Relaxed surfaces of Al3Ga2P3Se3 (Pmc21)

Miller indices refer to the conventional cell with roughly a = 11.7 Å, b = 6.8 Å, c = 6.4 Å. A slab's termination, or an adsorbate's site, needn't be the most stable one. Unless it was free, the lattice is the bulk crystal's, which may come from another functional.

A (100) slab (6 Al, 4 Ga, 6 P and 6 Se atoms), relaxed in r2SCAN with the first 8 atoms held:
22
Lattice="6.3627 0 0 0 6.7208 0 0 0 23.5853" pbc="T T F"
Ga 3.169 2.267 10.8
Ga 6.351 4.453 10.8
P 0.796 2.234 10.87
P 3.977 4.487 10.87
Al 0.031 1.128 12.843
Se 3.958 1.176 12.837
Se 0.777 5.544 12.837
Al 3.213 5.592 12.843
P 0.751 2.157 6.872
P 3.933 4.564 6.872
Ga 2.931 2.582 7.43
Ga 6.112 4.139 7.43
Al 0.017 1.147 8.878
P 3.986 1.102 8.894
P 0.805 5.619 8.894
Al 3.198 5.574 8.878
Se 0.621 1.621 15.054
Se 3.802 5.099 15.054
Al 5.384 0.057 16.255
Al 2.202 6.664 16.255
Se 3.746 1.319 17.306
Se 0.565 5.402 17.306

A (010) slab (12 Al, 8 Ga, 12 P and 12 Se atoms), relaxed in r2SCAN:
44
Lattice="6.3627 0 0 0 11.6122 0 0 0 25.1956" pbc="T T F"
P 3.927 3.879 6.841
P 3.927 7.734 6.841
Se 3.931 0 6.918
Ga 6.048 3.936 7.536
Ga 6.048 7.676 7.536
Se 0.799 1.885 8.041
Al 3.29 1.955 8.041
Al 3.305 5.806 8.049
Se 0.799 9.727 8.041
Al 3.29 9.657 8.041
P 0.884 5.806 8.176
P 4.031 5.806 10.347
Al 0.056 1.859 10.373
Se 3.985 1.857 10.389
Al 0.053 5.806 10.439
Al 0.056 9.753 10.373
Se 3.985 9.755 10.389
Se 0.926 0 11.457
P 0.846 3.83 11.482
Ga 3.227 3.909 11.485
Ga 3.227 7.704 11.485
P 0.846 7.782 11.482
Se 4.107 0 13.739
P 4.027 3.83 13.713
Ga 0.046 3.909 13.711
Ga 0.046 7.704 13.711
P 4.027 7.782 13.713
Se 0.803 1.857 14.807
Al 3.237 1.859 14.822
P 0.85 5.806 14.849
Al 3.235 5.806 14.756
Se 0.803 9.755 14.807
Al 3.237 9.753 14.822
P 4.065 5.806 17.019
Al 0.124 5.806 17.147
Se 3.98 1.885 17.155
Al 0.108 1.955 17.154
Al 0.108 9.657 17.154
Se 3.98 9.727 17.155
Ga 2.867 3.936 17.659
Ga 2.867 7.676 17.659
Se 0.75 0 18.277
P 0.745 3.879 18.355
P 0.745 7.734 18.355

A (110) slab (12 Al, 8 Ga, 12 P and 12 Se atoms), relaxed in r2SCAN with the first 14 atoms held:
44
Lattice="6.3627 0 0 0 13.4169 0 0 0 23.686" pbc="T T F"
Ga 6.351 2.262 10.822
Se 0.878 11.152 10.839
P 3.977 2.219 10.886
P 0.808 4.468 10.88
Al 3.191 4.461 10.868
Al 0.031 8.986 10.854
Se 3.958 9.004 10.899
Se 0.777 1.046 12.787
Al 3.213 1.064 12.832
Al 0.01 5.59 12.818
P 3.99 5.583 12.806
P 0.796 7.832 12.8
Se 4.059 12.315 12.847
Ga 3.169 7.788 12.864
Se 0.792 11.493 6.744
P 3.954 2.146 6.843
P 0.777 4.534 6.875
Se 3.971 8.975 7.051
Al 6.148 2.534 7.444
Ga 2.961 4.126 7.424
Al 2.822 10.889 7.599
Se 0.758 7.822 8.847
Ga 3.186 1.225 8.864
Ga 0.026 5.481 8.891
P 3.999 5.584 8.927
Al 3.192 7.807 8.927
Al 0.071 12.199 8.881
P 0.803 1.072 8.961
Se 3.997 12.335 9.065
Se 0.816 11.132 14.621
P 3.985 8.978 14.725
Al 0.01 2.243 14.759
Se 3.94 2.228 14.839
P 0.818 4.466 14.759
Ga 3.207 4.569 14.795
Ga 0.005 8.825 14.822
Al 3.253 11.268 14.805
Al 6.003 12.579 16.087
Al 2.967 7.517 16.242
Ga 6.143 5.925 16.262
Se 0.79 1.075 16.635
P 3.959 5.517 16.811
P 0.773 7.904 16.843
Se 3.974 11.974 16.942

A (210) slab (18 Al, 12 Ga, 18 P and 18 Se atoms), relaxed in r2SCAN with the first 26 atoms held:
66
Lattice="6.3627 0 0 0 17.7629 0 0 0 27.1248" pbc="T T F"
Al 0.031 17.386 11.331
Se 0.777 5.431 11.364
Al 3.213 5.463 11.4
Se 3.958 17.418 11.368
Se 4.059 3.421 12.124
P 0.796 9.297 12.105
Ga 3.169 9.368 12.074
P 0.808 13.125 12.835
Al 3.191 13.115 12.826
Al 0.031 7.17 12.875
Se 3.958 7.211 12.902
Ga 6.351 11.022 13.503
P 0.796 16.932 13.547
P 3.977 11.002 13.578
Ga 3.169 16.912 13.622
Se 0.777 2.96 14.223
Al 3.213 3.001 14.249
Al 0.01 14.82 14.299
P 3.99 14.809 14.29
P 3.977 0.875 15.02
Se 0.878 6.751 15.001
Ga 6.351 0.804 15.051
Al 0.031 4.709 15.725
Se 3.958 4.741 15.761
Se 0.777 10.517 15.757
Al 3.213 10.548 15.794
Se 0.684 0.715 6.404
P 0.635 4.427 7.485
Se 3.922 2.312 7.626
Se 3.774 16.367 7.821
Al 2.325 0.444 8
Al 6.299 2.234 8.001
Ga 2.769 4.283 8.133
P 0.682 8.147 8.242
Ga 0.032 6.038 9.033
Al 2.808 7.962 8.951
P 0.702 11.852 9.005
P 3.978 5.964 9.202
Ga 2.851 11.745 9.646
Al 0.084 9.735 9.848
P 4.015 9.747 9.87
Se 0.717 15.569 9.886
Al 3.158 15.625 9.902
Se 1.063 1.419 10.075
Ga 0.007 13.358 10.629
P 3.985 13.517 10.63
P 0.803 14.418 16.495
Ga 3.188 14.576 16.496
Se 4.245 8.752 17.05
Al 6.34 12.31 17.223
Se 3.898 12.366 17.239
P 0.834 0.424 17.254
Al 3.265 0.436 17.277
Ga 6.032 16.189 17.479
P 0.796 4.207 17.923
Ga 3.214 4.134 18.092
P 3.883 16.083 18.12
Al 5.99 2.21 18.174
P 3.863 2.024 18.882
Ga 5.95 5.888 18.991
Al 3.117 7.938 19.123
Al 5.506 9.728 19.125
Se 0.592 11.568 19.304
Se 0.74 7.859 19.499
P 3.817 5.744 19.639
Se 3.866 9.457 20.721
